Relaxed structures from a DFT study of the aqueous equilibrium [VOF(OH)2] ⇌ [VO2F(OH)]⁻ + H⁺

They can include metastable forms and fragments. Learned potentials proposed many of the starting structures.

A dissolved species (1 F, 2 H, 3 O and 1 V atoms, singlet), relaxed in B3LYP-D4 in a continuum of water:
7
pbc="F F F"
V -0.201 -0.055 -0.243
F -1.292 -1.013 -1.251
O -0.823 0.016 1.397
O -0.096 1.394 -0.836
O 1.384 -0.809 -0.23
H 2.162 -0.383 -0.634
H -1.134 0.85 1.796

A dissolved species (1 F, 4 H, 4 O and 1 V atoms, singlet), relaxed in B3LYP-D4 in a continuum of water:
10
pbc="F F F"
V 0.068 0.126 0.003
F -1.221 -1.103 -0.441
O 1.304 -0.287 0.946
O -1.31 0.568 1.512
O 0.178 1.678 -0.427
O 0.877 -0.507 -1.818
H -1.04 1.264 2.136
H 1.02 -1.466 -1.902
H 1.718 -0.086 -2.065
H -1.594 -0.187 2.056

A dissolved species (1 F, 6 H, 5 O and 1 V atoms, singlet), relaxed in B3LYP-D4 in a continuum of water:
13
pbc="F F F"
V 0.48 -0.005 0.95
F 2.081 -0.699 0.408
O 0.928 1.306 1.778
O -0.215 -1.357 -0.822
O -0.035 -1.079 2.04
O 0.601 1.259 -0.976
O -1.489 0.672 0.612
H -1.069 -1.793 -0.669
H 0.418 -2.082 -0.947
H 0.711 0.73 -1.782
H 1.342 1.886 -0.969
H -1.577 1.176 -0.216
H -2.178 -0.013 0.593

A dissolved species (1 F, 2 H, 3 O and 1 V atoms, singlet), relaxed in B3LYP-D4 in a continuum of water:
7
pbc="F F F"
V 0.043 -0.507 0.08
F -1.629 -1.061 0.176
O 1.025 -1.72 0.272
O 0.378 0.172 -1.508
O 0.376 0.632 1.378
H -0.093 0.996 -1.747
H -0.099 1.487 1.349

A dissolved species with 12 outer waters (1 F, 26 H, 15 O and 1 V atoms, singlet), relaxed in B3LYP-D4 in a continuum of water:
43
pbc="F F F"
V -1.72 -2.033 0.609
F -2.632 -3.475 1.111
O -1.898 -0.765 1.782
O -2.261 -1.492 -0.774
O -0.028 -2.414 0.429
H 0.516 -2.034 -0.368
H -2.283 0.172 1.5
O 0.991 1.135 -0.47
H 0.877 0.982 0.498
H 0.097 1.409 -0.791
O -1.701 4.498 -2.084
H -2.255 4.986 -1.454
H -0.843 4.951 -2.051
O -2.066 0.279 -3.534
H -1.356 -0.407 -3.622
H -2.013 0.801 -4.349
O 3.727 -2.31 -0.469
H 3.333 -2.556 0.401
H 4.395 -1.638 -0.263
O -0.131 -1.661 -3.69
H 0.483 -1.562 -2.921
H 0.429 -1.573 -4.475
O 1.354 -1.337 -1.413
H 2.274 -1.627 -1.187
H 1.273 -0.388 -1.104
O 2.599 -0.698 3.438
H 2.422 -0.918 4.365
H 2.526 -1.554 2.951
O -1.527 1.834 -1.344
H -1.578 2.775 -1.632
H -1.747 1.288 -2.14
O -2.708 1.517 1.08
H -2.148 2.112 1.639
H -2.343 1.623 0.162
O 0.554 0.661 2.236
H -0.189 0.027 2.193
H 1.283 0.197 2.719
O 2.3 -2.917 1.843
H 1.397 -2.837 1.46
H 2.351 -3.811 2.216
O -0.942 2.91 2.674
H -0.531 3.67 2.234
H -0.281 2.18 2.598

A dissolved species with 12 outer waters (1 F, 26 H, 15 O and 1 V atoms, singlet), relaxed in B3LYP-D4 in a continuum of water:
43
pbc="F F F"
V -2.249 -1.754 0.469
F -3.563 -2.894 0.814
O -1.481 -1.253 1.942
O -2.802 -0.46 -0.291
O -1.062 -2.478 -0.549
H -0.729 -1.994 -1.453
H -0.914 -0.379 1.999
O 3.841 0.131 2.824
H 3.348 0.093 1.97
H 4.199 1.03 2.872
O -2.634 -0.056 -3.235
H -2.952 -0.173 -2.321
H -2.344 0.884 -3.268
O 1.471 -2.861 0.752
H 0.61 -2.837 0.287
H 1.224 -2.879 1.707
O -0.289 -1.297 -2.585
H 0.234 -0.533 -2.223
H -1.115 -0.876 -2.942
O -1.374 1.986 -0.296
H -1.991 1.224 -0.274
H -1.84 2.717 0.139
O 2.172 -0.223 0.695
H 1.957 -1.191 0.647
H 1.955 0.152 -0.188
O 1.559 -0.269 4.342
H 2.41 -0.103 3.868
H 0.921 0.299 3.879
O 0.536 -2.679 3.37
H -0.293 -2.332 2.983
H 0.957 -1.875 3.759
O 1.01 0.864 -1.541
H 1.19 1.438 -2.325
H 0.282 1.316 -1.07
O -0.007 0.81 1.955
H -0.413 1.358 1.249
H 0.82 0.447 1.536
O -1.599 2.533 -3.057
H -2.178 3.291 -3.231
H -1.529 2.471 -2.077
O 1.065 2.439 -3.791
H 0.105 2.606 -3.634
H 1.49 3.306 -3.708

A dissolved species with 12 outer waters (1 F, 30 H, 17 O and 1 V atoms, singlet), relaxed in B3LYP-D4 in a continuum of water:
49
pbc="F F F"
V 1.256 0.205 0.073
F 2.687 -0.796 -0.529
O 1.971 1.603 0.463
O 0.072 -1.523 -0.99
O 0.941 -0.535 1.477
O 1.297 0.854 -2.111
O -0.622 1.085 -0.029
H -0.901 -1.398 -0.898
H 0.275 -2.391 -0.547
H 1.139 0.15 -2.777
H 0.689 1.592 -2.322
H -0.688 1.821 -0.704
H -1.394 0.467 -0.183
O -0.987 -1.447 3.257
H -0.289 -1.213 2.607
H -1.099 -0.62 3.785
O 1.379 4.253 -0.269
H 1.724 3.37 -0.016
H 0.907 4.563 0.541
O -0.421 3.017 -1.824
H -1.145 3.551 -2.184
H 0.178 3.63 -1.315
O -1.211 0.982 4.557
H -1.287 1.565 3.763
H -2.041 1.108 5.041
O 0.782 -3.867 0.146
H 1.696 -3.855 -0.241
H 0.344 -4.633 -0.254
O 2.813 -3.462 -3.684
H 2.09 -2.789 -3.717
H 2.409 -4.281 -4.009
O 3.242 -3.439 -0.936
H 3.127 -3.518 -1.913
H 3.137 -2.48 -0.765
O 0.018 4.917 2.044
H -0.514 4.092 2.151
H -0.636 5.623 1.927
O -3.267 -1.794 1.862
H -3.432 -2.747 1.807
H -2.432 -1.702 2.4
O 0.88 -1.495 -3.55
H 0.477 -1.65 -2.656
H 0.148 -1.547 -4.183
O -2.483 -0.737 -0.455
H -3.229 -0.579 -1.052
H -2.851 -1.147 0.379
O -1.366 2.521 2.256
H -1.077 1.981 1.484
H -2.305 2.698 2.093

A dissolved species with 12 outer waters (1 F, 30 H, 17 O and 1 V atoms, singlet), relaxed in B3LYP-D4 in a continuum of water:
49
pbc="F F F"
V 1.296 -0.084 0.691
F 2.968 -0.791 0.52
O 1.618 1.4 1.263
O 0.743 -1.813 -0.733
O 0.736 -0.928 1.969
O 1.81 0.706 -1.431
O -0.541 0.402 0
H 0.01 -2.373 -0.361
H 1.486 -2.413 -0.999
H 1.133 0.459 -2.101
H 1.808 1.693 -1.387
H -0.736 1.34 -0.297
H -1.348 0.007 0.428
O 3.932 -0.788 -2.445
H 3.235 -0.193 -2.081
H 3.931 -0.622 -3.4
O 0.275 -3.589 2.561
H -0.143 -3.627 3.435
H 0.505 -2.64 2.432
O 2.894 -3.203 -1.641
H 3.322 -2.391 -2.014
H 2.684 -3.755 -2.409
O 1.572 3.377 -0.818
H 1.729 3.001 0.069
H 0.594 3.311 -0.913
O -0.508 2.5 2.848
H 0.248 2.216 2.294
H -0.861 1.656 3.205
O -2.443 3.652 1.285
H -3.279 3.201 1.477
H -1.776 3.225 1.882
O -1.338 -0.103 3.53
H -1.395 -0.498 4.414
H -0.518 -0.467 3.119
O -2.594 -0.783 1.212
H -3.496 -0.46 1.066
H -2.366 -0.571 2.149
O -2.116 1.449 -3.094
H -1.483 0.695 -3.047
H -2.993 1.048 -2.991
O -1.351 -3.174 0.344
H -0.894 -3.465 1.165
H -1.888 -2.405 0.63
O -1.117 2.789 -0.924
H -1.625 2.453 -1.701
H -1.745 3.15 -0.251
O -0.145 -0.504 -2.964
H 0.116 -0.971 -3.772
H 0.053 -1.121 -2.216

A dissolved species (1 F, 1 H, 3 O and 1 V atoms, charge -1, singlet), relaxed in B3LYP-D4 in a continuum of water:
6
pbc="F F F"
V 0.351 -0.183 0.154
F -0.286 -1.37 1.359
O 0.896 1.13 0.936
O -0.985 0.258 -0.991
O 1.551 -0.864 -0.704
H -1.526 1.03 -0.755

A dissolved species with 12 outer waters (1 F, 25 H, 15 O and 1 V atoms, charge -1, singlet), relaxed in B3LYP-D4 in a continuum of water:
42
pbc="F F F"
V 2.164 -0.298 1.173
F 2.196 -1.126 2.767
O 2.461 1.291 1.366
O 0.539 -0.503 0.44
O 3.278 -0.958 0.183
H -0.101 0.277 0.41
O 0.866 -0.467 -3.921
H 0.272 -0.107 -4.597
H 1.308 0.327 -3.515
O 1.057 2.863 -0.561
H 1.65 2.452 0.1
H 0.186 2.457 -0.353
O 4.492 0.599 -1.724
H 4.119 -0.001 -1.035
H 4.959 0.014 -2.338
O -2.642 -1.057 3.295
H -2.114 -1.61 2.659
H -3.569 -1.234 3.076
O -0.497 -1.613 -1.854
H -0.013 -1.275 -1.065
H -0.015 -1.245 -2.638
O 2.151 1.641 -2.809
H 2.999 1.287 -2.451
H 1.714 2.073 -2.037
O -1.981 -3.643 -0.751
H -1.482 -2.985 -1.289
H -2.914 -3.471 -0.948
O -2.722 -0.03 -1.523
H -1.971 -0.654 -1.689
H -3.4 -0.566 -1.085
O -1.205 1.458 0.211
H -1.604 1.545 1.112
H -1.865 1 -0.365
O -1.053 -2.49 1.63
H -0.455 -1.818 1.235
H -1.462 -2.933 0.852
O -1.987 1.526 2.807
H -2.262 0.594 3.022
H -2.7 2.097 3.129
O 0.64 2.444 3.317
H -0.254 2.085 3.132
H 1.219 2.053 2.634

A dissolved species with 12 outer waters (1 F, 25 H, 15 O and 1 V atoms, charge -1, singlet), relaxed in B3LYP-D4 in a continuum of water:
42
pbc="F F F"
V 0.259 -1.101 -1.567
F -0.967 -2.409 -1.513
O 0.447 -0.475 -0.057
O -0.289 0.171 -2.667
O 1.679 -1.704 -2.093
H -0.787 0.943 -2.253
O -3.366 1.249 0.282
H -3.769 1.956 0.808
H -2.787 0.754 0.912
O 2.168 -0.719 2.027
H 2.767 0.044 2.001
H 1.56 -0.587 1.259
O 5.56 -0.76 -0.832
H 4.857 -1.342 -0.447
H 5.698 -0.065 -0.172
O -2.846 -2.727 1.593
H -3.382 -2.86 2.389
H -2.403 -1.85 1.722
O -4.335 -2.423 -0.72
H -5.214 -2.114 -0.457
H -3.844 -2.531 0.13
O -1.627 -0.291 1.734
H -1.116 -0.107 2.558
H -0.929 -0.365 1.044
O -1.48 2.223 -1.453
H -2.209 1.887 -0.871
H -0.744 2.416 -0.824
O 0.142 0.021 3.836
H 0.308 0.935 4.113
H 0.921 -0.222 3.283
O 3.495 -2.355 0.027
H 2.859 -2.185 -0.701
H 3.1 -1.902 0.8
O 0.656 2.304 0.312
H 0.66 1.325 0.247
H 0.371 2.488 1.22
O 3.811 0.036 -2.906
H 3.048 -0.529 -2.673
H 4.473 -0.173 -2.211
O -2.271 4.351 -3.024
H -1.989 3.615 -2.43
H -2.489 5.08 -2.425
